Relaxed point defects in KAlNi2O6 (P-31m)

Each is one defect in a periodic cell, named by the atoms that it adds and removes. Nearby atoms may have rearranged, and its site needn't be the most stable one. Unless it was free, the lattice is the bulk crystal's, which may come from another functional.

Co in place of one Ni atom (Al8CoK8Ni15O48, charge -1), loosely relaxed in r2SCAN:
80
Lattice="-4.8041 -8.3209 0 -9.6081 0 0 0 0 -13.0076" pbc="T T T"
O -10.406 -6.922 -12.031
O -5.624 -6.938 -12.026
O -12.8 -5.567 -12.025
O -8.018 -5.558 -12.028
O -10.392 -4.158 -12.035
O -5.593 -4.146 -12.025
O -8.017 -2.764 -12.035
O -3.204 -2.762 -12.03
O -10.414 -1.404 -12.036
O -5.619 -1.395 -12.031
O -7.994 -0.007 -12.029
O -3.19 -0.011 -12.031
K -4.821 -8.3 -9.81
K -12.017 -4.189 -9.811
K -7.178 -4.154 -9.81
K -4.802 -0.002 -9.807
O -13.603 -6.92 -7.477
O -8.799 -6.921 -7.478
O -11.202 -5.562 -7.477
O -6.397 -5.561 -7.477
O -8.823 -4.162 -7.478
O -4.019 -4.162 -7.476
O -11.201 -2.76 -7.478
O -6.396 -2.76 -7.477
O -8.8 -1.401 -7.477
O -3.996 -1.401 -7.477
O -6.421 -0.001 -7.477
O -1.618 -0.001 -7.477
Ni -12.009 -6.935 -6.504
Ni -7.205 -6.935 -6.504
Ni -9.608 -5.548 -6.505
Ni -4.804 -5.548 -6.504
Al -12.009 -4.161 -6.504
Al -7.206 -4.161 -6.505
Ni -9.607 -2.774 -6.505
Ni -4.804 -2.774 -6.504
Ni -7.206 -1.388 -6.505
Ni -2.402 -1.388 -6.504
Al -4.804 -0.001 -6.505
Al 0 -0.001 -6.505
O -10.416 -6.922 -5.532
O -5.611 -6.921 -5.533
O -8.015 -5.562 -5.532
O -3.211 -5.562 -5.532
O -10.392 -4.161 -5.532
O -5.588 -4.161 -5.532
O -8.013 -2.761 -5.532
O -3.211 -2.761 -5.533
O -5.613 -1.402 -5.532
O -0.809 -1.402 -5.531
O -7.99 0 -5.533
O -3.187 0 -5.532
K -14.39 -8.302 -3.2
K -7.198 -4.189 -3.2
K -2.429 -4.156 -3.199
K -4.802 -0.003 -3.203
O -13.59 -6.936 -0.986
O -8.808 -6.921 -0.98
O -11.198 -5.557 -0.98
O -6.416 -5.566 -0.985
O -8.823 -4.161 -0.974
O -4.013 -4.145 -0.984
O -11.197 -2.764 -0.975
O -6.403 -2.763 -0.982
O -8.802 -1.404 -0.976
O -3.989 -1.395 -0.979
O -6.418 -0.012 -0.98
O -1.614 -0.008 -0.983
Al -4.804 -8.307 -0.002
Ni -12.013 -6.935 -0.001
Ni -7.202 -6.935 -0.002
Co -4.804 -5.551 -0.002
Ni -9.608 -5.55 -0.001
Al -7.192 -4.17 -0.001
Al -2.414 -4.17 -0.001
Ni -9.607 -2.775 -0.002
Ni -4.804 -2.78 -0.001
Ni -7.207 -1.39 -0.002
Ni -2.401 -1.389 -0.002
Al -4.804 -0.002 -0.001

Co in place of one Ni atom (Al18CoK18Ni35O108, charge +1, atomic moments summing to 1.9 μB), relaxed in r2SCAN:
180
Lattice="0 0 13.0076 14.4122 0 0 7.2061 12.4813 0" pbc="T T T"
Ni 2.41 1.382 0
Ni 7.207 1.384 0
Ni 11.998 1.38 -0.001
Ni 4.809 2.771 0.001
Co 14.408 2.774 0
Al 2.422 4.161 0.001
Al 7.206 4.159 0
Ni 4.808 5.546 -0.001
Ni 9.608 5.545 0
Ni 7.208 6.931 -0.001
Ni 12.009 6.933 0.003
Al 4.806 8.318 -0.001
Al 9.607 8.32 -0.001
Al 14.413 8.325 0
Ni 7.207 9.702 -0.001
Ni 12.011 9.705 -0.001
Ni 16.815 9.705 0
Ni 14.412 11.092 0
Ni 19.216 11.092 0.003
Al 7.21 12.462 -0.001
Al 12.014 12.477 -0.001
Al 16.809 12.475 -0.001
O 1.621 -0.001 0.968
O 11.225 0.002 0.973
O 3.991 1.4 0.972
O 8.8 1.4 0.97
O 13.606 1.403 0.957
O 6.397 2.755 0.973
O 11.201 2.758 0.968
O 15.995 2.758 0.973
O 4.027 4.158 0.976
O 8.826 4.157 0.969
O 13.634 4.155 0.964
O 6.397 5.561 0.972
O 11.201 5.56 0.976
O 16.004 5.555 0.966
O 3.993 6.916 0.968
O 8.8 6.916 0.971
O 13.607 6.916 0.972
O 6.425 8.318 0.971
O 11.229 8.317 0.97
O 16.032 8.316 0.97
O 8.801 9.722 0.97
O 13.602 9.721 0.973
O 18.408 9.722 0.971
O 6.398 11.075 0.974
O 11.201 11.076 0.97
O 16.004 11.075 0.972
O 13.629 12.48 0.972
K 2.431 4.174 3.266
K 7.203 4.16 3.26
K 11.982 4.17 3.267
K 4.807 8.321 3.26
K 9.606 8.319 3.26
K 14.418 8.334 3.262
K 7.211 12.45 3.263
K 12.017 12.47 3.261
K 16.802 12.477 3.262
O 3.185 -0.001 5.531
O 7.989 -0.001 5.531
O 12.793 -0.001 5.531
O 0.81 1.401 5.531
O 5.614 1.401 5.531
O 10.418 1.401 5.531
O 3.212 2.757 5.531
O 8.016 2.757 5.531
O 12.82 2.757 5.531
O 5.587 4.16 5.531
O 10.391 4.159 5.531
O 15.196 4.159 5.531
O 3.212 5.562 5.532
O 8.016 5.562 5.531
O 12.82 5.562 5.53
O 5.614 6.917 5.531
O 10.418 6.917 5.53
O 15.222 6.917 5.531
O 7.989 8.32 5.531
O 12.793 8.32 5.531
O 17.597 8.32 5.531
O 5.614 9.722 5.53
O 10.418 9.722 5.531
O 15.222 9.722 5.531
O 8.016 11.078 5.531
O 12.82 11.078 5.531
O 17.624 11.078 5.531
Al 0 -0.001 6.503
Al 4.804 -0.001 6.503
Al 9.608 -0.001 6.503
Ni 2.402 1.386 6.503
Ni 7.206 1.386 6.503
Ni 12.01 1.386 6.503
Ni 4.805 2.773 6.503
Ni 9.608 2.773 6.504
Ni 14.412 2.773 6.503
Al 2.402 4.159 6.504
Al 7.206 4.16 6.503
Al 12.011 4.16 6.503
Ni 4.805 5.547 6.504
Ni 9.608 5.546 6.503
Ni 14.412 5.546 6.503
Ni 7.206 6.933 6.503
Ni 12.01 6.933 6.503
Ni 16.814 6.933 6.504
Al 4.804 8.32 6.503
Al 9.608 8.32 6.503
Al 14.412 8.32 6.503
Ni 7.206 9.706 6.503
Ni 12.01 9.707 6.503
Ni 16.814 9.707 6.503
Ni 9.609 11.094 6.504
Ni 14.412 11.094 6.503
Ni 19.216 11.094 6.503
O 1.619 -0.001 7.476
O 6.424 -0.001 7.476
O 11.228 -0.001 7.476
O 3.995 1.401 7.476
O 8.799 1.401 7.476
O 13.603 1.401 7.476
O 1.592 2.757 7.476
O 6.396 2.757 7.476
O 11.201 2.757 7.476
O 4.022 4.16 7.475
O 8.826 4.16 7.476
O 13.629 4.16 7.476
O 6.397 5.562 7.476
O 11.2 5.562 7.475
O 16.005 5.562 7.476
O 3.995 6.918 7.477
O 8.799 6.918 7.476
O 13.602 6.918 7.476
O 6.424 8.32 7.476
O 11.228 8.32 7.475
O 16.032 8.32 7.476
O 8.799 9.722 7.476
O 13.603 9.723 7.476
O 18.407 9.722 7.476
O 6.397 11.078 7.475
O 11.201 11.078 7.476
O 16.004 11.078 7.476
K 2.432 4.169 9.743
K 7.207 4.16 9.746
K 11.984 4.174 9.739
K 4.806 8.318 9.747
K 9.605 8.322 9.746
K 14.408 8.333 9.745
K 7.205 12.449 9.742
K 12.022 12.478 9.746
K 16.806 12.468 9.745
O 3.184 0.003 12.033
O 12.795 0.001 12.04
O 5.615 1.4 12.036
O 10.418 1.397 12.034
O 15.213 1.408 12.042
O 3.213 2.756 12.038
O 8.016 2.756 12.035
O 12.824 2.752 12.034
O 5.588 4.157 12.037
O 10.389 4.157 12.03
O 3.214 5.56 12.031
O 8.018 5.56 12.035
O 12.819 5.557 12.039
O 5.616 6.916 12.035
O 10.42 6.915 12.039
O 15.217 6.916 12.034
O 7.989 8.318 12.034
O 12.793 8.316 12.037
O 17.596 8.317 12.036
O 5.613 9.722 12.038
O 10.419 9.721 12.034
O 15.223 9.721 12.035
O 8.017 11.074 12.032
O 12.819 11.076 12.034
O 17.625 11.076 12.037
O 15.194 12.479 12.034
O 15.195 4.154 12.05
Ni 9.605 2.771 13.005
Al 11.994 4.163 13.005
Ni 14.411 5.557 13.006
Ni 16.815 6.931 13.003
Ni 9.611 11.091 13.005

Co in place of one Ni atom (Al18CoK18Ni35O108, atomic moments summing to 1 μB), relaxed in r2SCAN:
180
Lattice="0 0 13.0076 14.4122 0 0 7.2061 12.4813 0" pbc="T T T"
Ni 4.803 2.776 -0.001
Ni 12.007 6.938 -0.001
O 1.617 0.001 0.97
O 6.422 0.002 0.971
O 11.222 0.001 0.97
O 3.996 1.402 0.972
O 8.796 1.403 0.971
O 13.599 1.398 0.967
O 1.596 2.762 0.967
O 6.395 2.76 0.971
O 11.197 2.761 0.969
O 4.022 4.165 0.971
O 8.822 4.163 0.971
O 13.624 4.167 0.966
O 6.396 5.564 0.972
O 11.196 5.567 0.971
O 16.004 5.565 0.97
O 8.795 6.922 0.971
O 13.6 6.925 0.972
O 18.405 6.922 0.97
O 6.42 8.323 0.971
O 11.224 8.325 0.971
O 16.029 8.324 0.97
O 8.797 9.724 0.97
O 13.6 9.726 0.971
O 18.404 9.724 0.971
O 11.198 11.082 0.97
O 16.001 11.081 0.971
O 20.806 11.078 0.969
K 4.804 0.001 3.25
K 9.606 0.001 3.25
K 2.407 4.162 3.249
K 12.006 4.167 3.249
K 9.606 8.323 3.25
K 19.215 8.323 3.25
K 21.614 12.478 3.249
K 7.204 4.162 3.25
K 14.411 8.324 3.25
O 3.184 0.001 5.53
O 7.988 0.001 5.53
O 12.792 0.001 5.53
O 0.809 1.403 5.53
O 5.613 1.403 5.53
O 10.417 1.403 5.53
O 3.21 2.76 5.53
O 8.014 2.76 5.53
O 12.818 2.76 5.529
O 5.586 4.161 5.53
O 10.39 4.161 5.53
O 15.194 4.161 5.53
O 3.211 5.563 5.53
O 8.015 5.563 5.53
O 12.819 5.563 5.53
O 5.612 6.921 5.53
O 10.416 6.92 5.53
O 15.22 6.92 5.53
O 7.988 8.322 5.53
O 12.792 8.322 5.53
O 17.596 8.322 5.53
O 5.613 9.724 5.53
O 10.417 9.724 5.53
O 15.221 9.724 5.53
O 8.014 11.081 5.529
O 12.818 11.081 5.53
O 17.622 11.081 5.53
Al -0.001 0.001 6.502
Al 4.803 0.001 6.502
Al 9.607 0.001 6.502
Ni 2.402 1.388 6.502
Ni 7.206 1.388 6.502
Ni 12.01 1.388 6.502
Ni 4.803 2.774 6.502
Ni 9.607 2.774 6.502
Ni 14.411 2.774 6.502
Al 2.401 4.161 6.502
Al 7.205 4.161 6.502
Al 12.009 4.162 6.502
Ni 4.804 5.549 6.502
Ni 9.608 5.549 6.502
Ni 14.412 5.549 6.502
Ni 7.205 6.935 6.502
Ni 12.009 6.935 6.502
Ni 16.813 6.935 6.502
Al 9.607 8.322 6.502
Al 14.411 8.322 6.502
Al 19.215 8.322 6.502
Ni 7.206 9.709 6.502
Ni 12.01 9.709 6.502
Ni 16.814 9.709 6.502
Ni 9.607 11.095 6.502
Ni 14.411 11.095 6.502
Ni 19.215 11.095 6.502
O 1.618 0.001 7.474
O 6.422 0.001 7.474
O 11.226 0.002 7.474
O 3.994 1.402 7.475
O 8.798 1.402 7.475
O 13.602 1.402 7.475
O 6.395 2.76 7.475
O 11.2 2.76 7.474
O 16.003 2.76 7.475
O 4.02 4.162 7.475
O 8.824 4.162 7.475
O 13.628 4.162 7.475
O 6.396 5.563 7.475
O 11.2 5.563 7.475
O 16.004 5.563 7.475
O 8.797 6.92 7.475
O 13.601 6.92 7.475
O 18.405 6.92 7.474
O 6.422 8.322 7.474
O 11.226 8.322 7.474
O 16.03 8.322 7.475
O 8.798 9.724 7.475
O 13.602 9.723 7.475
O 18.406 9.723 7.475
O 11.2 11.08 7.474
O 16.003 11.08 7.474
O 20.807 11.08 7.474
K 4.804 0.001 9.754
K 9.605 0.001 9.754
K 7.205 4.162 9.754
K 12.002 4.163 9.755
K 16.816 4.167 9.755
K 9.607 8.322 9.754
K 14.41 8.324 9.754
K 19.215 8.322 9.754
K 7.207 12.478 9.754
O 3.186 0 12.032
O 7.986 0.002 12.033
O 12.791 0.001 12.034
O 0.809 1.399 12.037
O 5.612 1.404 12.033
O 10.413 1.403 12.033
O 3.21 2.761 12.034
O 8.012 2.761 12.033
O 12.811 2.763 12.037
O 5.585 4.163 12.034
O 10.385 4.164 12.034
O 15.197 4.168 12.038
O 8.012 5.565 12.033
O 12.817 5.566 12.035
O 17.625 5.567 12.034
O 5.612 6.923 12.032
O 10.415 6.922 12.033
O 15.219 6.926 12.032
O 7.987 8.322 12.032
O 12.791 8.323 12.033
O 17.595 8.324 12.033
O 10.416 9.724 12.033
O 15.22 9.726 12.033
O 20.023 9.724 12.033
O 8.013 11.078 12.032
O 12.818 11.082 12.032
O 17.62 11.082 12.033
Al 4.803 0.001 13.006
Al 9.604 0.001 13.006
Ni 2.404 1.387 13.006
Ni 7.204 1.389 13.006
Ni 12.005 1.387 13.005
Ni 9.603 2.776 13.005
Co 14.409 2.775 13.006
Al 2.404 4.165 13.006
Al 7.204 4.163 13.006
Al 12.004 4.165 13.006
Ni 4.805 5.551 13.006
Ni 9.604 5.551 13.006
Ni 14.411 5.556 13.006
Ni 7.203 6.936 13.006
Ni 16.812 6.938 13.005
Al 9.606 8.323 13.006
Al 14.41 8.325 13.006
Al 19.214 8.323 13.006
Ni 7.204 9.708 13.005
Ni 12.008 9.71 13.006
Ni 16.812 9.71 13.005
Ni 9.606 11.095 13.004
Ni 14.409 11.097 13.006
Ni 19.212 11.095 13.006
Al 7.204 12.479 13.005
